Relaxed structures from a DFT study of Si on C's site near the interface of SiO2 on the polar faces of 4H-SiC

They can include metastable forms and reference structures, such as a clean host or a free molecule. Learned potentials proposed many of the starting structures, and made any amorphous part.

A periodic cell (C181H16O126Si241, charge +2), relaxed in HSE06:
564
Lattice="10.6704 11.089 0 -11.524 11.089 0 -0.8096 0.6209 25.9901" pbc="T T T"
C 3.91 4.543 0.113
C 3.622 15.729 0.517
C -7.925 7.63 0.616
C -6.59 12.72 0.623
C 4.512 12.733 0.644
C -4.929 6.847 0.714
C 6.123 6.866 0.71
C -2.811 9.024 0.715
C 8.252 9.039 0.713
C -3.58 12.146 0.734
C 0.527 16.405 0.722
C 1.849 2.366 0.771
C -1.06 3.076 0.79
C -1.81 6.031 0.81
C -5.787 9.814 0.772
C 5.298 9.833 0.8
C -8.782 10.572 0.755
C 2.311 10.586 0.782
C -0.685 11.217 0.784
C 10.417 11.202 0.774
C 7.54 12.138 0.779
C 1.447 13.489 0.751
C -1.545 14.157 0.788
C -4.559 14.993 0.76
C 6.614 14.984 0.794
C -2.361 17.168 0.801
C -0.255 19.387 0.803
C 3.156 7.63 0.926
C 0.2 8.306 0.876
Si -7.927 13.968 1.116
C 1.234 5.409 1.185
Si 3.192 13.999 1.234
Si -5.884 16.233 1.226
Si 2.314 16.951 1.173
Si -3.214 7.303 1.33
Si -6.217 8.082 1.327
Si -4.064 10.325 1.269
Si 7.03 10.338 1.303
Si 5.301 16.216 1.308
Si 1.465 19.91 1.333
Si 0.627 3.612 1.424
Si -2.349 4.32 1.404
Si 4.9 8.121 1.403
Si -1.124 9.519 1.413
Si -7.063 11.038 1.351
Si 4.03 11.07 1.376
Si -10.08 11.735 1.395
Si 1.015 11.785 1.389
Si -4.946 13.268 1.356
Si 6.167 13.275 1.372
Si 0.158 14.688 1.38
Si -2.826 15.426 1.386
Si -0.668 17.684 1.437
Si -3.684 18.414 1.358
Si -1.555 20.591 1.385
Si -0.185 6.605 1.533
Si 1.869 8.907 1.455
Si -1.91 12.471 1.504
Si 9.218 12.465 1.518
Si 2.611 6.233 2.202
C -7.901 14.005 3.098
C -5.799 16.179 3.147
C 2.311 16.946 3.122
C -3.245 7.327 3.222
C -6.235 8.08 3.21
C -4.076 10.322 3.187
C 7.02 10.324 3.212
C -7.066 11.041 3.229
C -4.944 13.245 3.234
C 3.184 14.001 3.162
C 5.29 16.207 3.203
C -3.668 18.419 3.236
C 1.466 19.904 3.224
C 0.6 3.627 3.298
C -2.366 4.368 3.274
C 4.867 8.099 3.26
C 1.852 8.961 3.312
C -1.124 9.557 3.287
C 4.027 11.062 3.253
C -10.068 11.762 3.271
C 1.016 11.819 3.267
C -1.942 12.5 3.336
C 9.168 12.492 3.346
C 6.159 13.254 3.251
C 0.176 14.726 3.257
C -2.801 15.457 3.254
C -0.665 17.678 3.288
C -1.539 20.621 3.264
C -0.318 6.63 3.364
Si 4.535 6.334 3.81
Si -4.526 8.579 3.827
Si -6.213 14.472 3.833
Si 1.902 15.231 3.82
Si -4.084 16.687 3.84
Si 4.008 17.439 3.825
Si 1.058 18.171 3.85
Si 2.303 3.896 3.909
Si -0.685 4.885 3.935
Si -3.676 5.608 3.861
Si 1.358 7.251 3.884
Si -1.583 7.85 3.926
Si 6.597 8.59 3.872
Si -7.504 9.307 3.861
Si 3.583 9.358 3.908
Si 0.566 10.126 3.929
Si -2.398 10.778 3.911
Si 8.716 10.759 3.913
Si -5.36 11.521 3.861
Si 5.733 11.538 3.881
Si -8.347 12.241 3.85
Si 2.74 12.296 3.868
Si -0.239 13.028 3.927
Si -3.239 13.737 3.891
Si 7.858 13.738 3.906
Si 4.869 14.489 3.854
Si -1.09 15.952 3.889
Si -1.954 18.903 3.893
Si 0.179 21.111 3.887
Si 0.188 1.876 3.955
C 2.336 4.126 5.731
C -3.667 5.61 5.75
C 4.428 6.343 5.693
C -4.521 8.576 5.728
C -5.367 11.514 5.747
C -8.349 12.273 5.747
C -6.224 14.476 5.726
C 4.873 14.481 5.749
C 1.904 15.227 5.73
C -4.104 16.694 5.729
C 4.015 17.443 5.725
C 1.055 18.173 5.742
C 0.188 1.903 5.811
C -0.669 4.866 5.794
C 1.476 7.102 5.757
C -1.54 7.837 5.797
C 6.58 8.577 5.75
C -7.502 9.313 5.752
C 3.594 9.326 5.782
C 0.593 10.065 5.806
C -2.393 10.776 5.786
C 8.712 10.764 5.785
C 5.731 11.519 5.765
C 2.742 12.277 5.767
C -0.243 13.008 5.798
C -3.242 13.736 5.766
C 7.859 13.733 5.78
C -1.097 15.953 5.764
C -1.954 18.906 5.77
C 0.183 21.126 5.774
Si 0.605 3.636 6.4
Si -2.391 4.374 6.389
Si 2.743 5.871 6.372
Si -0.243 6.605 6.388
Si -3.254 7.342 6.378
Si -6.224 8.075 6.37
Si 4.87 8.085 6.372
Si 1.888 8.834 6.41
Si -1.111 9.558 6.425
Si -4.096 10.286 6.4
Si 7.003 10.292 6.411
Si -7.066 11.028 6.389
Si 4.025 11.05 6.409
Si -10.052 11.759 6.412
Si 1.039 11.787 6.425
Si -1.958 12.502 6.392
Si 9.133 12.491 6.401
Si -4.944 13.23 6.375
Si 6.145 13.24 6.39
Si -7.899 13.975 6.4
Si 3.173 13.997 6.395
Si 0.201 14.735 6.385
Si -2.808 15.461 6.37
Si -5.805 16.201 6.354
Si 5.289 16.212 6.366
Si 2.325 16.943 6.384
Si -0.653 17.678 6.372
Si -3.67 18.424 6.368
Si 1.471 19.892 6.391
Si -1.525 20.628 6.406
C -3.249 7.344 8.245
C -2.803 15.458 8.242
C -5.81 16.211 8.227
C 5.29 16.211 8.245
C -0.646 17.681 8.242
C -3.671 18.428 8.235
C 0.639 3.639 8.26
C -2.377 4.368 8.256
C 2.748 5.851 8.26
C -0.223 6.598 8.252
C -6.219 8.074 8.262
C 4.875 8.069 8.257
C -9.197 8.805 8.276
C 1.894 8.814 8.287
C -1.099 9.552 8.298
C -4.094 10.29 8.286
C 7.005 10.29 8.292
C -7.071 11.03 8.279
C 4.025 11.035 8.296
C -10.05 11.766 8.29
C 1.042 11.779 8.305
C -1.957 12.494 8.259
C 9.14 12.488 8.262
C -4.952 13.225 8.251
C 6.145 13.226 8.265
C -7.918 13.983 8.279
C 3.177 13.986 8.289
C 0.21 14.731 8.258
C 2.324 16.941 8.277
C -1.521 20.633 8.282
Si -1.947 6.127 8.833
Si -4.538 14.956 8.829
Si 6.553 14.957 8.844
Si -2.367 17.213 8.825
Si -1.069 3.114 8.855
Si 1.042 5.36 8.912
Si -4.944 6.84 8.896
Si -7.915 7.573 8.918
Si 3.177 7.579 8.915
Si 0.186 8.318 8.914
Si -2.812 9.057 8.914
Si -5.796 9.791 8.923
Si 5.299 9.794 8.926
Si -8.771 10.528 8.917
Si 2.322 10.54 8.928
Si -11.769 11.273 8.912
Si -0.674 11.282 8.921
Si -3.656 12.016 8.918
Si 7.437 12.017 8.927
Si -6.645 12.745 8.939
Si -9.621 13.495 8.926
Si 1.475 13.507 8.936
Si -1.49 14.206 8.851
Si -7.498 15.708 8.911
Si 3.598 15.708 8.923
Si 0.62 16.446 8.914
Si -5.368 17.929 8.886
Si -0.235 19.397 8.903
Si -3.235 20.143 8.907
Si 4.447 12.754 8.952
C -1.049 3.098 10.707
C -1.94 6.128 10.675
C -1.475 14.19 10.708
C -4.546 14.945 10.675
C 6.55 14.942 10.688
C -2.365 17.216 10.668
C 1.048 5.35 10.812
C -4.936 6.836 10.786
C -7.906 7.573 10.819
C 3.187 7.576 10.812
C 0.189 8.304 10.796
C -2.807 9.051 10.801
C -5.791 9.79 10.822
C 5.303 9.79 10.825
C -8.772 10.529 10.799
C 2.321 10.533 10.809
C -11.77 11.28 10.796
C -0.674 11.284 10.806
C -3.65 12.018 10.823
C 7.446 12.018 10.829
C -9.62 13.504 10.821
C 1.476 13.508 10.836
C -7.491 15.705 10.808
C 3.607 15.704 10.825
C 0.621 16.438 10.818
C -5.364 17.925 10.776
C -0.236 19.39 10.787
C -3.234 20.14 10.794
C -6.647 12.745 10.858
C 4.448 12.747 10.874
Si -2.371 4.36 11.094
Si -2.796 15.45 11.09
Si -5.331 5.099 11.392
Si 2.762 5.852 11.443
Si -0.263 6.568 11.399
Si -3.22 7.305 11.394
Si -9.202 8.803 11.418
Si 1.892 8.807 11.424
Si -1.089 9.551 11.403
Si -4.08 10.285 11.442
Si 7.015 10.285 11.443
Si -10.055 11.769 11.405
Si 1.04 11.774 11.418
Si -4.922 13.261 11.445
Si -5.757 16.188 11.381
Si -0.688 17.656 11.397
Si -3.647 18.393 11.385
Si -1.515 20.636 11.395
Si -1.515 1.43 11.459
Si 0.598 3.627 11.451
Si -6.198 8.066 11.466
Si 4.896 8.066 11.463
Si -7.078 11.003 11.478
Si 4.016 11.005 11.487
Si -1.942 12.523 11.46
Si 6.174 13.259 11.459
Si -7.925 13.995 11.49
Si 3.169 13.998 11.51
Si 0.172 14.719 11.463
Si 2.334 16.939 11.457
C -2.36 4.338 12.814
C -2.788 15.43 12.812
C -5.28 5.083 13.267
C 2.786 5.864 13.336
C -0.285 6.533 13.295
C -3.195 7.27 13.286
C -9.217 8.798 13.288
C 1.878 8.799 13.296
C -1.082 9.56 13.269
C -4.074 10.281 13.326
C 7.017 10.281 13.327
C -10.048 11.768 13.257
C 1.047 11.77 13.272
C -5.709 16.172 13.257
C -0.714 17.623 13.292
C -3.627 18.36 13.274
C -1.51 20.648 13.259
C -1.516 1.453 13.43
C 0.562 3.626 13.394
C -6.173 8.058 13.403
C 4.916 8.058 13.4
C -7.075 10.984 13.397
C 4.015 10.982 13.405
C -1.944 12.545 13.434
C -4.905 13.271 13.371
C 6.192 13.267 13.387
C -7.941 14.012 13.441
C 0.134 14.719 13.414
C 2.356 16.951 13.357
C 3.154 14.013 13.469
Si -0.904 4.793 13.839
Si -3.459 5.437 13.791
Si -1.335 15.885 13.843
Si -3.89 16.528 13.785
Si -1.931 18.904 13.838
Si -2.742 2.882 13.875
Si -6.542 6.301 13.919
Si 4.555 6.3 13.912
Si 1.422 7.071 13.888
Si -1.5 7.815 13.85
Si -10.479 10.046 13.875
Si 0.616 10.048 13.889
Si -2.368 10.777 13.935
Si 8.727 10.773 13.932
Si -3.172 13.974 13.871
Si -6.178 14.506 13.948
Si 0.992 18.164 13.894
Si 0.226 1.874 13.986
Si 2.251 4.198 14.004
Si -4.428 8.528 13.968
Si 6.662 8.527 13.957
Si -7.537 9.217 14.028
Si 3.555 9.217 14.039
Si -5.349 11.521 13.954
Si 5.738 11.517 13.968
Si -8.362 12.239 13.953
Si 2.731 12.238 13.973
Si -0.204 12.965 14
Si 4.922 14.507 13.964
Si 1.819 15.289 14.045
C -2.374 4.408 15.129
C -2.813 15.5 15.128
H 1.271 7.135 15.335
H 0.832 18.236 15.342
O -6.3 6.163 15.545
O 4.796 6.163 15.539
O -1.547 7.944 15.48
O -10.423 10.211 15.516
O 0.669 10.21 15.534
O -1.987 19.025 15.466
O 0.432 1.655 15.644
O 2.009 4.498 15.608
O -4.087 8.56 15.597
O 6.988 8.554 15.585
O -7.751 8.937 15.643
O -2.356 10.513 15.566
O 8.733 10.5 15.56
O -5.427 11.53 15.568
O 5.618 11.511 15.583
O -8.569 12.121 15.581
O 2.521 12.109 15.603
O -6.019 14.716 15.578
O 5.095 14.723 15.591
O 3.337 8.941 15.66
O 0.004 12.743 15.659
O 1.572 15.571 15.661
Si -2.592 9.004 16.139
Si -3.039 20.077 16.123
H -2.389 4.45 16.213
Si -9.991 11.627 16.206
Si 1.098 11.624 16.232
H -2.832 15.539 16.213
Si -6.339 16.002 16.506
Si 4.767 16.01 16.516
Si 2.402 5.146 17.038
H -0.703 1.736 17.05
O 2.443 6.758 17.082
Si -7.975 8.229 17.099
Si 3.08 8.253 17.121
Si -5.253 11.798 17.133
Si 5.781 11.828 17.143
H -1.094 12.864 17.081
Si 1.986 16.222 17.094
O 2.034 17.835 17.079
O -4.032 12.823 17.345
O 7.009 12.861 17.293
O -7.652 15.672 17.387
O 3.466 15.66 17.404
O -4.814 5.295 17.643
O -5.254 16.349 17.645
O -2.304 8.95 17.71
O -6.593 12.486 17.735
O -2.776 19.994 17.689
O -6.501 8.141 17.753
O 4.519 8.207 17.842
O -4.963 10.36 17.823
O -9.875 11.469 17.803
O 1.208 11.472 17.838
O 4.454 12.545 17.751
O -1.094 1.518 17.906
O 6.064 10.406 17.878
O -1.454 12.624 17.944
O -8.953 9.089 18.057
O 2.075 9.088 18.079
O 1.462 4.544 18.206
Si 8.175 13.235 18.34
O 1.097 15.68 18.331
Si -2.872 13.189 18.407
O -2.37 3.769 18.46
Si -5.476 9.039 18.606
O -2.81 14.808 18.562
O -2.112 6.477 18.687
Si 5.586 9.075 18.672
O -2.593 17.518 18.718
Si -9.609 10.293 18.913
Si -3.137 19.033 18.931
Si -2.648 7.985 18.955
Si 1.513 10.319 18.961
O -4.258 8.089 19.091
Si -6.961 13.264 19.104
Si 4.144 13.319 19.143
O -8.533 13.631 19.144
O -4.746 19.144 19.051
Si -5.195 5.048 19.238
Si -5.658 16.101 19.235
O 2.585 13.703 19.299
Si -2.377 5.059 19.435
O -6.063 14.548 19.389
O 5.076 14.587 19.397
Si 1.879 3.638 19.484
Si -2.844 16.119 19.511
O -0.352 21.055 19.611
H -6.23 5.951 19.732
O 7.744 12.555 19.745
Si 1.475 14.809 19.657
H -6.705 17 19.708
O 0.163 9.984 19.786
O -3.258 12.426 19.787
O -6.254 9.549 19.906
O 0.54 2.929 20.047
O -3.837 5.221 20.109
O 4.929 9.579 20.052
O 2.574 10.682 20.149
O -4.327 16.28 20.139
O -8.603 10.644 20.155
O 0.12 14.102 20.192
O -1.931 8.52 20.304
O -6.591 12.242 20.291
O 4.585 12.281 20.294
O -2.46 19.631 20.255
O -1.262 4.817 20.578
Si -7.046 10.736 20.625
O 2.462 4.626 20.669
Si 4.107 10.802 20.689
O -1.767 15.903 20.689
Si -1.424 20.746 20.774
Si -0.919 9.616 20.915
O 2.014 15.761 20.883
Si -0.474 3.528 21.162
O 9.249 10.948 21.246
Si 8.27 12.232 21.226
Si -2.786 12.171 21.302
Si -0.927 14.661 21.302
O -1.783 10.884 21.422
O -1.504 2.421 21.681
O -1.93 13.48 21.739
O 0.595 17.788 21.743
O 1.205 6.649 21.837
Si 1.754 5.116 22.02
O -0.659 20.122 22.059
O -0.135 8.899 22.213
O -6.546 10.585 22.159
O -4.137 11.948 22.201
O 6.972 12.024 22.189
Si 1.217 16.351 22.169
O 0.505 4.127 22.325
O 4.516 10.764 22.266
O -0.002 15.298 22.497
Si 0.22 7.455 22.789
Si -0.228 18.744 22.751
Si -5.434 11.388 23.022
Si 5.663 11.612 23.06
O -1.118 6.67 23.172
O -1.555 17.917 23.228
O 2.71 5.248 23.314
O 2.086 16.671 23.503
O 4.939 12.843 23.804
O -6.292 12.408 23.902
O 0.745 19.048 24.018
O -2.397 4.372 24.077
O -7.045 14.676 24.105
O -2.721 15.578 24.121
O -4.878 10.467 24.21
O 3.391 14.72 24.224
O -6.369 17.132 24.207
O -1.333 2.022 24.328
O -6.048 5.923 24.343
O -7.115 8.179 24.287
O 6.624 8.314 24.296
O 6.159 10.731 24.319
O -11.079 11.261 24.342
O -0.006 11.423 24.341
O 2.459 12.291 24.314
O -1.863 13.119 24.331
Si -1.444 5.648 24.386
O 1.232 7.295 24.439
O -4.312 8.092 24.386
O 3.86 8.177 24.429
O 1.889 9.738 24.418
O -8.671 10.144 24.352
O -2.326 10.328 24.39
O -8.877 12.722 24.375
Si -7.629 16.115 24.4
O -2.814 21.471 24.359
Si -1.953 16.993 24.479
Si 3.186 16.246 24.613
Si -7.365 13.231 24.724
Si 3.694 13.249 24.737
O 0.065 5.078 24.788
Si -5.76 7.451 24.842
Si 5.313 7.531 24.84
Si -8.624 8.576 24.752
Si 7.292 9.724 24.849
Si -3.721 9.585 24.852
Si 1.46 11.209 24.934
Si -9.574 11.348 24.898
Si 9.647 11.622 24.898
Si -1.49 11.655 24.913
Si -2.318 3.073 25.069
Si 2.4 8.38 25.059
Si -2.783 14.236 25.057
O -0.548 16.782 25.304
O -2.202 6.652 25.411
O 7.035 13.194 25.395
O -4.144 13.271 25.353
O -3.002 17.876 25.361
Si 1.271 5.866 25.588
H 0.556 14.114 25.645
H 0.901 2.96 25.674
H -4.838 4.504 25.69
H -6.618 10.445 25.669
H 4.475 10.445 25.696
H -5.287 15.555 25.661
H -1.091 19.961 25.699
H -0.629 8.876 25.772
